Relaxed structures from a DFT study of these cases:
- tetrakis(ethylmethylamido)hafnium adsorbed on a full inhibitor layer of butylphosphonic acid (bound by BuPO3H2 → PC4H10O3* + ½ H2; 5.4 per nm²) on bare W(110)
- the reaction [C4H10O3P]H* + Hf(NEtMe)4 → [C4H10O3P]Hf(NEtMe)3* + HNEtMe (Hf(NEtMe)4 = tetrakis(ethylmethylamido)hafnium) at a full inhibitor layer of butylphosphonic acid (bound by BuPO3H2 → PC4H10O3* + ½ H2; 5.4 per nm²) on bare W(110)
- the reaction Hf(NEtMe)4 → C12H31HfN4* + H* (by C-H scission; Hf(NEtMe)4 = tetrakis(ethylmethylamido)hafnium) at a full inhibitor layer of butylphosphonic acid (bound by BuPO3H2 → PC4H10O3* + ½ H2; 5.4 per nm²) on bare W(110)
- the reaction Hf(NEtMe)4 → Hf(NEtMe)3* + NEtMe* (Hf(NEtMe)4 = tetrakis(ethylmethylamido)hafnium) at a full inhibitor layer of butylphosphonic acid (bound by BuPO3H2 → PC4H10O3* + ½ H2; 5.4 per nm²) on bare W(110)
- tetrakis(ethylmethylamido)hafnium adsorbed on a full inhibitor layer of butylphosphonic acid (bound by BuPO3H2 → PC4H10O3* + ½ H2; 5.4 per nm²), less one molecule per cell, on bare W(110)
- the reaction [C4H10O3P]H* + Hf(NEtMe)4 → [C4H10O3P]Hf(NEtMe)3* + HNEtMe (Hf(NEtMe)4 = tetrakis(ethylmethylamido)hafnium) at a full inhibitor layer of butylphosphonic acid (bound by BuPO3H2 → PC4H10O3* + ½ H2; 5.4 per nm²), less one molecule per cell, on bare W(110)
- the reaction Hf(NEtMe)4 → C12H31HfN4* + H* (by C-H scission; Hf(NEtMe)4 = tetrakis(ethylmethylamido)hafnium) at a full inhibitor layer of butylphosphonic acid (bound by BuPO3H2 → PC4H10O3* + ½ H2; 5.4 per nm²), less one molecule per cell, on bare W(110)
- the reaction Hf(NEtMe)4 → Hf(NEtMe)3* + NEtMe* (Hf(NEtMe)4 = tetrakis(ethylmethylamido)hafnium) at a full inhibitor layer of butylphosphonic acid (bound by BuPO3H2 → PC4H10O3* + ½ H2; 5.4 per nm²), less one molecule per cell, on bare W(110)

They can include metastable forms and reference structures, such as a clean host or a free molecule. Learned potentials proposed many of the starting structures, and made any amorphous part.

A slab (C40H102HfN4O21P7W84), relaxed in r2SCAN+rVV10 with the first 42 atoms held:
259
Lattice="12.9382 0 0 -5.9863 11.47 0 0 0 35" pbc="T T F"
W 3.862 0.273 6
W 11.586 0.819 6
W 6.373 1.365 6
W 1.159 1.912 6
W 8.883 2.458 6
W 3.669 3.004 6
W -1.545 3.55 6
W 6.179 4.096 6
W 0.965 4.643 6
W 8.69 5.189 6
W 3.476 5.735 6
W -1.738 6.281 6
W 5.986 6.827 6
W 0.772 7.374 6
W 8.497 7.92 6
W 3.283 8.466 6
W -1.931 9.012 6
W 5.793 9.558 6
W 0.579 10.104 6
W -4.635 10.651 6
W 3.09 11.197 6
W 0 0 8.235
W 7.724 0.546 8.235
W 2.51 1.092 8.235
W 10.235 1.639 8.235
W 5.021 2.185 8.235
W -0.193 2.731 8.235
W 7.531 3.277 8.235
W 2.317 3.823 8.235
W 10.042 4.37 8.235
W 4.828 4.916 8.235
W -0.386 5.462 8.235
W 7.338 6.008 8.235
W 2.124 6.554 8.235
W -3.09 7.101 8.235
W 4.635 7.647 8.235
W -0.579 8.193 8.235
W 7.145 8.739 8.235
W 1.931 9.285 8.235
W -3.283 9.832 8.235
W 4.441 10.378 8.235
W -0.772 10.924 8.235
W 8.491 7.907 10.443
W -1.929 9.016 10.444
W 0.572 10.097 10.443
W 3.864 0.286 10.469
W 11.587 0.833 10.482
W 6.374 1.37 10.473
W 1.151 1.905 10.47
W 8.889 2.469 10.476
W 3.668 3.014 10.483
W -1.562 3.517 10.483
W 6.181 4.1 10.487
W 0.967 4.64 10.477
W 8.69 5.175 10.477
W 3.483 5.742 10.465
W -1.721 6.273 10.452
W 5.982 6.82 10.468
W 0.783 7.392 10.459
W 3.284 8.468 10.464
W 5.785 9.567 10.478
W -4.637 10.652 10.453
W 3.098 11.212 10.486
W 7.719 0.534 12.578
W 2.341 3.855 12.623
W -0.39 5.445 12.579
W 2.073 6.586 12.635
W -3.047 7.12 12.609
W 7.131 8.715 12.641
W -3.297 9.811 12.569
W -0.774 10.947 12.649
W 0.024 0.001 12.668
W 2.536 1.069 12.674
W 5.007 2.212 12.7
W -0.179 2.706 12.707
W 7.524 3.282 12.702
W 10.048 4.378 12.651
W 4.842 4.942 12.717
W 7.366 5.994 12.67
W 4.594 7.636 12.663
W -0.58 8.195 12.654
W 1.94 9.351 12.67
W 4.459 10.374 12.661
W 10.253 1.606 12.896
H 8.541 1.788 13.681
O -3.03 7.185 14.745
O 7.118 8.745 14.748
O 7.025 11.316 14.745
O 4.974 2.424 14.823
O 0.059 2.64 14.781
O 7.561 6.082 14.799
O 4.373 7.547 14.828
O -0.459 8.187 14.775
O 1.873 9.323 14.79
O -1.008 10.939 14.807
O 2.725 0.815 14.871
O 7.407 3.249 14.914
O 5.054 5.139 14.858
O 1.688 6.827 14.85
O -3.259 9.791 14.898
O 9.672 4.69 15.023
H 8.965 3.992 15.123
H -2.924 8.867 15.07
C 10.505 1.589 15.242
H 2.81 2.852 15.166
O 2.323 3.71 15.158
H 1.076 6.016 15.189
H 4.587 9.052 15.179
O 4.935 10.001 15.203
H 11.499 1.171 15.342
H 10.656 2.672 15.274
P 8.98 6.125 15.307
P 0.981 8.201 15.274
P 6.534 10.018 15.337
P -2.435 11.098 15.331
H 6.114 0.336 15.446
P 6.279 2.488 15.604
O 0.259 5.049 15.64
P 0.758 3.628 15.653
P 4.636 6.318 15.709
O 6.669 0.998 15.953
H 2.966 5.087 16.069
H 8.638 1.44 16.321
C 9.678 1.175 16.475
H 9.707 0.09 16.596
O 3.409 5.8 16.577
H 6.655 7.069 16.663
H -4.84 10.354 16.932
H 10.815 3.614 17.01
H 6.166 4.321 17.025
C 5.642 7.001 17.046
C 7.046 10.08 17.047
C 9.033 6.384 17.069
H -1.981 7.33 17.148
H 5.266 8.029 17.087
C 0.935 8.192 17.059
C -2.309 11.181 17.126
C 6.104 3.252 17.216
H 9.066 3.594 17.229
H 8.531 7.342 17.244
H 4.67 0.149 17.263
H 12.089 0.526 17.273
H 1.397 2.104 17.339
C 0.799 3.02 17.335
H -1.89 5.603 17.26
H 3.072 8.119 17.33
H 0.111 8.85 17.347
H 2.96 0.479 17.431
H 0.652 7.177 17.357
H 3.969 3.2 17.48
H 7.027 9.09 17.498
H -0.231 2.706 17.552
H 8.451 5.617 17.588
C -2.475 6.463 17.593
H 2.372 9.705 17.566
C 10.016 3.239 17.66
N 10.04 1.796 17.813
H 7.008 2.961 17.765
C 2.213 8.639 17.755
H -1.643 9.251 17.869
C 6.344 11.129 17.889
H 4.801 1.773 18.025
C 4.862 2.857 18.011
H -3.373 9.478 17.993
H 7.78 0.442 18.134
H 0.916 5.031 18.107
C -2.413 9.992 18.088
H 5.38 10.744 18.248
H 2.38 4.12 18.336
C 1.291 4.038 18.369
H 5.895 5.399 18.483
C 5.546 6.426 18.452
H 10.154 3.766 18.621
H 1.2 0.482 18.679
H 4.492 6.399 18.749
H 6.324 0.962 18.976
C 0.248 0.1 19.064
C 7.258 0.399 19.087
C -2.479 6.547 19.108
C 2.145 8.358 19.249
H 7.411 7.093 19.307
H -0.537 7.477 19.348
H 0.998 10.823 19.277
H -0.531 5.724 19.377
H 2.149 7.272 19.402
H -3.07 7.414 19.419
H 6.135 8.283 19.371
C 4.844 3.338 19.469
H 4.421 4.341 19.529
H 9.95 5.668 19.506
C 6.337 7.217 19.487
C -2.231 10.557 19.499
H -1.274 11.083 19.507
H -0.236 0.946 19.558
H 7.981 4.048 19.616
H 1.187 8.714 19.649
H 4.243 8.708 19.615
H 7.924 9.605 19.612
H -2.988 11.33 19.645
C -1.088 6.602 19.694
H 5.873 3.421 19.83
H -0.248 3.718 19.825
C 0.851 3.679 19.782
Hf 9.898 1.778 19.916
H 3.216 10.1 19.946
H 3.068 2.218 20.014
H 1.118 2.64 19.988
C 3.276 9.011 20.017
N 8.074 0.954 20.144
C 7.453 10.473 20.076
C 4.072 2.411 20.396
H 4.572 1.449 20.495
H 6.509 10.156 20.516
C 8.331 4.242 20.638
H 8.409 5.333 20.748
H 1.138 5.616 20.727
H -1.415 8.922 20.678
H -3.177 9.007 20.71
C -2.265 9.602 20.681
H 2.534 4.552 20.827
H -1.099 6.615 20.786
N 9.6 3.591 20.892
C 1.443 4.578 20.858
C 5.998 6.787 20.908
H -4.831 10.802 20.885
H 6.137 5.712 21.038
H 4.954 7.011 21.14
H 3.254 8.745 21.075
H 6.578 1.836 21.334
H 7.53 3.914 21.316
H -0.061 10.936 21.291
N 10.887 0.761 21.443
C 7.374 1.082 21.42
H -0.529 2.221 21.353
H 3.974 2.837 21.397
H 6.623 7.296 21.645
H -2.223 10.171 21.613
H 1.13 4.262 21.856
C 0.753 11.264 21.936
H 0.008 0.695 22.028
C 12.09 1.378 21.971
H -2.722 5.238 22.014
H 5.334 9.433 21.98
H 1.473 10.446 21.998
H 3.384 10.949 22.033
H -1.64 3.863 22.079
C 10.24 4.137 22.075
H 8.08 1.465 22.163
C 4.331 11.314 22.422
C 5.185 10.112 22.819
H 0.336 11.429 22.932
H 11.923 1.773 22.987
H 6.165 10.408 23.199
H 10.086 0.404 23.347
C 9.611 3.706 23.399
H 8.558 3.988 23.45
H 9.679 2.623 23.517
H 4.68 9.554 23.612
H 10.123 4.176 24.243

A slab (C40H102HfN4O21P7W84), relaxed in r2SCAN+rVV10 with the first 42 atoms held:
259
Lattice="12.9382 0 0 -5.9863 11.47 0 0 0 35" pbc="T T F"
W 3.862 0.273 6
W 11.586 0.819 6
W 6.373 1.365 6
W 1.159 1.912 6
W 8.883 2.458 6
W 3.669 3.004 6
W -1.545 3.55 6
W 6.179 4.096 6
W 0.965 4.643 6
W 8.69 5.189 6
W 3.476 5.735 6
W -1.738 6.281 6
W 5.986 6.827 6
W 0.772 7.374 6
W 8.497 7.92 6
W 3.283 8.466 6
W -1.931 9.012 6
W 5.793 9.558 6
W 0.579 10.104 6
W -4.635 10.651 6
W 3.09 11.197 6
W 0 0 8.235
W 7.724 0.546 8.235
W 2.51 1.092 8.235
W 10.235 1.639 8.235
W 5.021 2.185 8.235
W -0.193 2.731 8.235
W 7.531 3.277 8.235
W 2.317 3.823 8.235
W 10.042 4.37 8.235
W 4.828 4.916 8.235
W -0.386 5.462 8.235
W 7.338 6.008 8.235
W 2.124 6.554 8.235
W -3.09 7.101 8.235
W 4.635 7.647 8.235
W -0.579 8.193 8.235
W 7.145 8.739 8.235
W 1.931 9.285 8.235
W -3.283 9.832 8.235
W 4.441 10.378 8.235
W -0.772 10.924 8.235
W -1.721 6.276 10.449
W 8.492 7.906 10.439
W -1.93 9.012 10.445
W 3.859 0.277 10.462
W 11.582 0.825 10.495
W 6.377 1.367 10.478
W 1.145 1.904 10.475
W 8.895 2.453 10.485
W 3.664 3.009 10.465
W -1.557 3.519 10.471
W 6.182 4.101 10.462
W 0.965 4.64 10.469
W 8.693 5.177 10.468
W 3.478 5.742 10.465
W 5.98 6.822 10.464
W 0.786 7.396 10.461
W 3.283 8.469 10.473
W 5.783 9.562 10.479
W 0.574 10.107 10.468
W -4.644 10.651 10.455
W 3.092 11.212 10.502
W 5.012 2.198 12.639
W 2.35 3.841 12.618
W -0.386 5.443 12.552
W -3.046 7.12 12.609
W 7.127 8.71 12.633
W -3.31 9.803 12.576
W -0.807 10.912 12.641
W 0.022 0.014 12.681
W 7.665 0.57 12.682
W 2.536 1.052 12.669
W -0.182 2.708 12.721
W 7.546 3.295 12.655
W 10.059 4.37 12.655
W 4.847 4.927 12.691
W 7.381 5.996 12.664
W 2.076 6.568 12.658
W 4.608 7.624 12.668
W -0.578 8.181 12.677
W 1.923 9.308 12.674
W 4.461 10.349 12.685
W 10.235 1.678 12.863
H 9.334 0.201 13.656
O 7.088 8.742 14.741
O 2.727 0.811 14.848
O 5.032 2.303 14.799
O 0.128 2.603 14.822
O 7.443 3.269 14.791
O 5.009 5.047 14.789
O 7.636 6.019 14.803
O -3.001 7.166 14.759
O -0.432 8.133 14.799
O 1.874 9.295 14.801
O 6.99 11.318 14.777
O 2.446 3.695 14.935
O 1.702 6.76 14.869
O 4.51 7.519 14.862
O -3.292 9.785 14.912
O -1.027 10.9 14.873
O 9.791 4.651 14.964
H 3.141 3.011 15.074
H 9.159 3.896 15.077
H -2.945 8.866 15.081
O 4.868 10.02 15.088
H 6.291 0.161 15.161
O 7.047 0.826 15.169
H 4.522 9.078 15.16
P 9.057 6.059 15.305
P 1.02 8.131 15.276
P 6.472 10.006 15.308
P -2.463 11.091 15.348
H 11.248 1.069 15.404
C 10.428 1.78 15.373
P 6.437 2.296 15.379
H 0.909 5.671 15.353
H 10.886 2.757 15.506
P 1.014 3.47 15.643
P 4.713 6.237 15.678
O 0.447 4.892 15.861
H 2.649 6.208 15.949
H 8.589 2.188 16.388
H 9.056 0.499 16.479
C 9.435 1.522 16.527
O 3.42 5.954 16.54
H 6.692 7.108 16.501
H 4.507 3.811 16.853
C 5.949 6.454 16.951
C 6.308 2.678 17.147
H 6.434 5.483 17.07
H -1.624 5.632 17.079
C 9.203 6.163 17.083
C 1.018 8.118 17.07
C 6.799 9.997 17.057
H -5.071 10.228 17.106
H 11.778 0.421 17.164
H 2.345 2.355 17.215
H -1.94 7.339 17.191
H 3.176 8.161 17.224
C -2.506 11.198 17.151
C 1.338 2.773 17.256
H 7.019 3.493 17.31
H 2.587 0.324 17.356
H 4.335 0.361 17.406
H 0.655 1.929 17.366
H 8.588 6.998 17.426
H 0.744 7.1 17.368
H 0.191 8.76 17.385
H 8.775 5.256 17.52
C -2.289 6.365 17.545
H 6.679 8.991 17.453
H 4.246 2.243 17.56
H -1.176 2.589 17.615
C 4.909 3.11 17.583
H 10.464 3.772 17.617
H 6.68 1.838 17.733
H 2.405 9.636 17.716
C 2.313 8.549 17.761
H -3.319 9.297 17.826
C 5.993 11.039 17.815
N 9.841 1.773 17.985
H -1.579 9.426 17.998
C 10.809 2.843 18.089
C -2.511 9.99 18.09
H 5.007 10.634 18.069
H 1.371 11.325 18.076
H 1.917 4.596 18.245
H 5.111 8.006 18.179
C 5.481 6.986 18.299
C 1.225 3.763 18.415
H 0.222 4.197 18.422
H 4.635 6.406 18.666
H 0.74 0.434 18.763
H 5.833 0.258 18.874
C 4.858 3.734 18.971
H 5.6 4.531 19.025
C 0.8 11.198 19.003
C 12.699 0.045 19.059
H 11.027 3.086 19.142
H 8.205 4.043 19.11
H 3.887 4.22 19.095
H 7.175 6.011 19.129
C -2.204 6.279 19.065
H 7.347 7.731 19.096
H 0.567 10.13 19.093
H -0.047 6.119 19.247
H 2.56 6.978 19.195
C 2.342 8.053 19.207
C 6.626 6.934 19.309
H -2.412 5.253 19.377
H -0.662 7.757 19.364
H 12.15 0.884 19.487
H -3.002 6.89 19.499
C -2.695 10.488 19.529
C -0.87 6.721 19.633
H 1.344 8.142 19.643
H -3.568 11.145 19.552
H 2.461 2.559 19.692
H 4.319 8.816 19.697
H 7.419 9.578 19.682
C 1.512 3.099 19.756
H -1.843 11.123 19.787
Hf 9.212 1.36 19.927
H 0.751 2.341 19.948
N 7.516 0.24 20.14
H 4.39 1.922 20.057
H 6.107 2.335 20.064
C 5.099 2.753 20.102
C 3.313 8.797 20.106
C 6.883 10.43 20.096
C 8.157 4.209 20.191
H 2.986 9.831 20.229
H 8.675 5.154 20.41
H -3.699 8.763 20.392
H 5.905 10.092 20.431
H 7.104 4.359 20.452
C -2.852 9.418 20.598
H -0.851 6.649 20.723
H -1.964 8.797 20.686
H 2.298 4.865 20.752
C 6.219 6.982 20.773
N 8.75 3.105 20.894
C 1.552 4.081 20.917
H 5.484 6.203 20.996
H 5.778 7.938 21.046
H -5.499 10.767 20.973
H -1.182 2.476 21.133
H 4.984 3.23 21.079
H 0.586 4.573 21.05
H 3.368 8.345 21.1
H 0.066 9.542 21.128
H 5.791 0.584 21.294
C 6.778 0.109 21.39
N 10.512 0.805 21.44
H 7.085 6.82 21.42
H -3.029 9.88 21.572
H -0.334 1.086 21.813
C 11.648 1.626 21.813
H 1.8 3.577 21.854
C 0.583 10.146 21.875
H 1.526 9.649 22.107
H 7.308 0.675 22.163
H 3.182 10.905 22.248
C 8.856 3.394 22.314
H 5.308 9.654 22.366
H 9.493 4.286 22.458
C 4.079 11.445 22.554
H 7.014 4.525 22.651
H 11.516 2.046 22.822
H 9.367 2.564 22.802
H -0.033 10.146 22.777
H 6.855 2.785 22.902
C 7.525 3.637 23.027
C 5.084 10.431 23.096
H 9.767 0.624 23.399
H 6.023 10.907 23.384
H 4.671 9.95 23.986
H 7.697 3.786 24.096

A slab (C28H70O21P7W84), relaxed in r2SCAN+rVV10 with the first 42 atoms held:
210
Lattice="12.9382 0 0 -5.9863 11.47 0 0 0 30" pbc="T T F"
W 3.862 0.273 6
W 11.586 0.819 6
W 6.373 1.365 6
W 1.159 1.912 6
W 8.883 2.458 6
W 3.669 3.004 6
W -1.545 3.55 6
W 6.179 4.096 6
W 0.965 4.643 6
W 8.69 5.189 6
W 3.476 5.735 6
W -1.738 6.281 6
W 5.986 6.827 6
W 0.772 7.374 6
W 8.497 7.92 6
W 3.283 8.466 6
W -1.931 9.012 6
W 5.793 9.558 6
W 0.579 10.104 6
W -4.635 10.651 6
W 3.09 11.197 6
W 0 0 8.235
W 7.724 0.546 8.235
W 2.51 1.092 8.235
W 10.235 1.639 8.235
W 5.021 2.185 8.235
W -0.193 2.731 8.235
W 7.531 3.277 8.235
W 2.317 3.823 8.235
W 10.042 4.37 8.235
W 4.828 4.916 8.235
W -0.386 5.462 8.235
W 7.338 6.008 8.235
W 2.124 6.554 8.235
W -3.09 7.101 8.235
W 4.635 7.647 8.235
W -0.579 8.193 8.235
W 7.145 8.739 8.235
W 1.931 9.285 8.235
W -3.283 9.832 8.235
W 4.441 10.378 8.235
W -0.772 10.924 8.235
W -1.54 3.549 10.433
W 3.087 11.179 10.446
W 3.864 0.283 10.473
W 11.589 0.825 10.468
W 6.367 1.369 10.476
W 1.156 1.91 10.474
W 8.891 2.459 10.459
W 3.668 3.014 10.489
W 6.183 4.1 10.482
W 0.973 4.641 10.479
W 8.691 5.19 10.473
W 3.483 5.736 10.484
W -1.73 6.285 10.454
W 5.98 6.82 10.486
W 0.784 7.392 10.46
W 8.486 7.907 10.461
W 3.285 8.458 10.475
W -1.938 9.018 10.453
W 5.789 9.551 10.489
W 0.574 10.105 10.465
W -4.647 10.652 10.467
W 7.737 0.546 12.619
W 10.245 1.637 12.561
W 10.064 4.37 12.639
W -0.401 5.453 12.551
W -3.06 7.116 12.647
W -3.316 9.815 12.596
W 0.003 0.028 12.686
W 2.54 1.071 12.662
W 5.063 2.192 12.699
W -0.217 2.731 12.695
W 7.572 3.271 12.651
W 2.33 3.832 12.659
W 4.84 4.908 12.745
W 7.374 5.994 12.694
W 2.062 6.577 12.673
W 4.604 7.623 12.693
W -0.592 8.188 12.665
W 7.121 8.723 12.689
W 1.93 9.328 12.668
W 4.443 10.377 12.652
W -0.797 10.921 12.654
O -0.207 2.703 14.844
O 4.952 5.042 14.846
O 7.618 5.964 14.84
O -3.019 7.098 14.832
O -0.501 8.151 14.78
O 7.021 8.846 14.84
O 1.78 9.353 14.842
O 6.89 11.417 14.815
O 7.533 0.625 14.873
O 2.764 0.882 14.857
O 5.323 2.11 14.899
O 7.67 3.095 14.901
O 9.774 4.561 14.949
O 1.651 6.812 14.893
O 4.518 7.534 14.879
O -3.281 9.858 14.928
O -0.983 10.93 14.868
O 4.758 10.101 15.037
H 2.67 2.574 15.066
O 2.255 3.484 15.06
H 9.091 3.831 15.058
H -2.907 8.961 15.109
H 4.423 9.16 15.126
H 1.182 11.212 15.105
P 9.046 5.969 15.336
P 0.936 8.16 15.287
P 6.354 10.111 15.344
P -2.405 11.157 15.337
P 6.753 1.975 15.355
H 0.868 5.672 15.387
P 0.775 3.456 15.676
P 4.671 6.253 15.714
O 0.406 4.935 15.936
H 2.601 6.298 15.96
O 3.361 6.049 16.567
H 6.537 7.27 16.71
H -1.751 5.225 17.011
H 6.512 5.557 16.969
C 5.892 6.447 17.023
H 11.686 0.687 17.145
H 1.074 1.647 17.122
C 6.867 1.755 17.136
C 9.137 5.91 17.129
C 0.842 8.18 17.089
C 6.49 10.152 17.138
C -2.47 11.228 17.142
H 7.941 1.669 17.344
C 0.917 2.716 17.292
H -0.136 8.611 17.316
H 7.565 10.263 17.326
H 2.665 0.4 17.388
H 6.434 0.774 17.362
H 8.591 5.009 17.437
H 0.809 7.144 17.443
H 1.973 9.988 17.416
H 4.409 0.293 17.48
H 8.595 6.763 17.544
H 6.203 9.177 17.539
H -3.5 9.369 17.524
H 6.591 3.823 17.608
H -1.924 6.859 17.589
H 2.899 8.518 17.646
H -1.766 9.247 17.642
H 2.985 3.187 17.677
C -2.366 5.859 17.653
H -0.068 2.817 17.763
C 1.918 8.971 17.821
C 5.714 11.288 17.811
H 5.16 2.856 17.856
C -2.609 9.9 17.879
H 4.671 10.982 17.943
C 6.248 2.857 17.985
C 2.01 3.351 18.15
H 1.877 4.437 18.154
C 5.347 6.635 18.436
H 4.734 7.543 18.494
H 4.67 5.811 18.684
H 0.382 0.611 18.964
H -0.189 4.84 18.997
H 10.27 4.311 19.107
C -2.293 5.342 19.086
C 12.314 0.225 19.151
H 7.118 7.555 19.237
C 1.623 9.023 19.316
H 7.088 5.815 19.397
C -2.699 10.102 19.386
C 6.606 2.732 19.464
C 6.46 6.71 19.473
H 0.63 9.466 19.469
H 11.744 1.063 19.568
H 2.337 1.784 19.595
H 7.699 2.724 19.566
C 2.031 2.837 19.584
C -0.878 5.389 19.643
H -3.555 10.752 19.607
H 6.404 0.574 19.676
H -2.968 5.92 19.728
H -0.511 6.417 19.695
H 1.56 7.999 19.702
H -1.81 10.641 19.73
H 2.751 10.829 19.743
H -3.721 8.242 19.824
H 7.007 9.737 19.809
H 4.93 1.482 20.028
H 1.017 2.864 19.998
H 6.259 3.627 19.992
H 3.968 3.698 20.033
H -1.968 8.152 19.974
H 3.648 9.329 19.978
C 6.019 1.492 20.127
C -2.835 8.794 20.147
C 2.669 9.797 20.1
C 6.423 10.581 20.184
C 2.963 3.663 20.459
H 2.606 4.694 20.531
H 5.437 10.206 20.458
H -0.816 4.962 20.647
C 5.931 6.849 20.893
H 5.318 7.747 20.997
H 6.909 10.933 21.096
H 6.256 1.458 21.191
H 5.304 5.993 21.158
H -2.919 8.959 21.223
H 2.442 9.829 21.167
H 3.038 3.26 21.47
H 6.741 6.912 21.622

A slab (C28H70O21P7W84), relaxed in r2SCAN+rVV10 with the first 42 atoms held:
210
Lattice="12.9382 0 0 -5.9863 11.47 0 0 0 30" pbc="T T F"
W 3.862 0.273 6
W 11.586 0.819 6
W 6.373 1.365 6
W 1.159 1.912 6
W 8.883 2.458 6
W 3.669 3.004 6
W -1.545 3.55 6
W 6.179 4.096 6
W 0.965 4.643 6
W 8.69 5.189 6
W 3.476 5.735 6
W -1.738 6.281 6
W 5.986 6.827 6
W 0.772 7.374 6
W 8.497 7.92 6
W 3.283 8.466 6
W -1.931 9.012 6
W 5.793 9.558 6
W 0.579 10.104 6
W -4.635 10.651 6
W 3.09 11.197 6
W 0 0 8.235
W 7.724 0.546 8.235
W 2.51 1.092 8.235
W 10.235 1.639 8.235
W 5.021 2.185 8.235
W -0.193 2.731 8.235
W 7.531 3.277 8.235
W 2.317 3.823 8.235
W 10.042 4.37 8.235
W 4.828 4.916 8.235
W -0.386 5.462 8.235
W 7.338 6.008 8.235
W 2.124 6.554 8.235
W -3.09 7.101 8.235
W 4.635 7.647 8.235
W -0.579 8.193 8.235
W 7.145 8.739 8.235
W 1.931 9.285 8.235
W -3.283 9.832 8.235
W 4.441 10.378 8.235
W -0.772 10.924 8.235
W -1.537 3.548 10.443
W -1.939 9.02 10.448
W 3.853 0.286 10.477
W 11.577 0.814 10.461
W 6.371 1.367 10.478
W 1.146 1.908 10.459
W 8.9 2.458 10.469
W 3.663 3.009 10.474
W 6.189 4.096 10.475
W 0.982 4.66 10.463
W 8.696 5.184 10.482
W 3.49 5.746 10.463
W -1.732 6.285 10.454
W 5.983 6.816 10.488
W 0.786 7.399 10.464
W 8.484 7.907 10.463
W 3.285 8.456 10.481
W 5.787 9.547 10.496
W 0.574 10.106 10.467
W -4.65 10.66 10.473
W 3.084 11.178 10.458
W 7.731 0.55 12.637
W 10.265 1.643 12.58
W -0.184 2.748 12.604
W 2.297 3.836 12.596
W -0.385 5.445 12.561
W -3.062 7.116 12.638
W -3.321 9.817 12.583
W -0.801 10.916 12.647
W -0.004 0.052 12.693
W 2.523 1.107 12.737
W 5.037 2.177 12.687
W 7.583 3.27 12.67
W 10.08 4.361 12.695
W 4.826 4.886 12.709
W 7.389 5.987 12.7
W 2.075 6.574 12.693
W 4.614 7.602 12.712
W -0.587 8.179 12.669
W 7.111 8.714 12.695
W 1.939 9.337 12.692
W 4.439 10.358 12.655
O 4.993 4.92 14.749
O 2.758 0.776 14.822
O 5.237 2.106 14.815
O 7.588 3.138 14.788
H 0.475 4.449 14.805
O 7.646 5.94 14.811
O 1.725 6.816 14.796
O -3.072 7.187 14.824
O -0.458 8.115 14.756
O 1.79 9.335 14.826
O -0.983 10.875 14.826
O 6.851 11.414 14.783
O 9.883 4.665 14.935
O 4.545 7.403 14.934
O 7.032 8.846 14.877
O -3.287 9.78 14.857
O 7.429 0.68 14.95
H -3.038 8.831 15.067
O 4.763 10.047 15.088
H 0.939 11.329 15.139
H 4.442 9.107 15.172
P 6.661 2.077 15.324
P 9.068 5.989 15.336
P 0.99 8.101 15.261
P -2.416 11.061 15.298
P 6.36 10.11 15.371
H 10.434 4.113 15.621
H 1.079 2.024 15.696
P 4.603 6.058 15.678
O 0.327 4.749 15.77
H 2.48 6.067 15.758
O 3.234 5.731 16.372
O -1.661 3.298 16.558
C 0.922 2.305 16.743
P -0.226 3.658 16.744
H 6.404 5.195 16.831
H 3.049 2.122 16.923
H 6.375 6.93 16.948
H -1.708 9.029 17.018
C 6.658 2.171 17.123
C 5.754 6.042 17.057
C 9.029 6.022 17.128
C 0.848 8.097 17.055
C 6.548 10.398 17.137
C -2.426 11.045 17.093
H 0.437 1.453 17.221
H -5.358 10.752 17.227
H 7.067 3.162 17.342
H 2.503 3.709 17.3
H 0.306 7.176 17.306
H 0.16 8.92 17.26
H 5.91 11.273 17.315
H 2.67 0.099 17.436
H 4.425 0.172 17.401
H 8.472 1.037 17.416
C 2.248 2.652 17.441
H -1.873 5.461 17.433
H 8.343 6.827 17.401
H 5.618 2.184 17.458
H 8.565 5.085 17.45
H -2.14 7.175 17.466
H 2.804 7.481 17.741
H -3.326 9.171 17.659
H 2.562 9.225 17.723
C -2.333 9.638 17.675
H 7.012 0.13 17.758
C -2.555 6.222 17.789
C 7.478 1.119 17.867
C 2.076 8.267 17.944
H 7.019 8.535 18.107
H 5.298 8.896 18.077
O -0.054 4.393 18.164
H 0.817 4.804 18.235
C 6.289 9.346 18.201
H 4.359 5.191 18.469
C 5.181 5.912 18.467
H 4.745 6.863 18.783
C 2.235 2.295 18.928
H 1.803 1.294 19.05
H 6.659 4.516 19.133
C -1.769 9.617 19.092
H -0.867 10.241 19.116
H 4.25 1.532 19.172
C 7.615 1.471 19.344
C -2.6 6.15 19.313
H -1.443 8.603 19.336
H 8.103 2.448 19.423
H 4.12 3.275 19.363
H 10.538 3.998 19.421
H 7.079 6.185 19.448
C 1.659 8.222 19.414
H 1.556 2.96 19.469
C 6.245 5.475 19.468
C 3.616 2.329 19.567
H 8.876 4.565 19.607
H 1.083 7.305 19.594
H 0.963 9.043 19.609
C 6.414 9.976 19.588
H 7.32 10.591 19.61
H 9.403 0.3 19.666
H -1.6 6.383 19.692
H -3.269 6.929 19.703
H 5.579 10.67 19.74
H 6.621 1.589 19.792
C 9.916 4.787 19.849
H -3.105 11.107 19.945
C 8.416 0.436 20.117
H 1.927 10.938 20.107
H 3.478 9.134 20.157
H -3.623 9.438 20.189
C -2.751 10.095 20.151
H 3.421 7.381 20.352
C 2.822 8.292 20.391
H 7.312 8.286 20.608
H 3.566 2.201 20.651
H 5.558 8.354 20.738
C 6.461 8.964 20.72
H 4.913 4.608 20.947
H 10.011 4.746 20.937
C 5.735 5.325 20.894
H -2.296 10.101 21.143
H 8.56 0.728 21.159
H 5.37 6.273 21.291
H 2.478 8.417 21.419
H 6.526 4.972 21.559
H 6.553 9.454 21.692
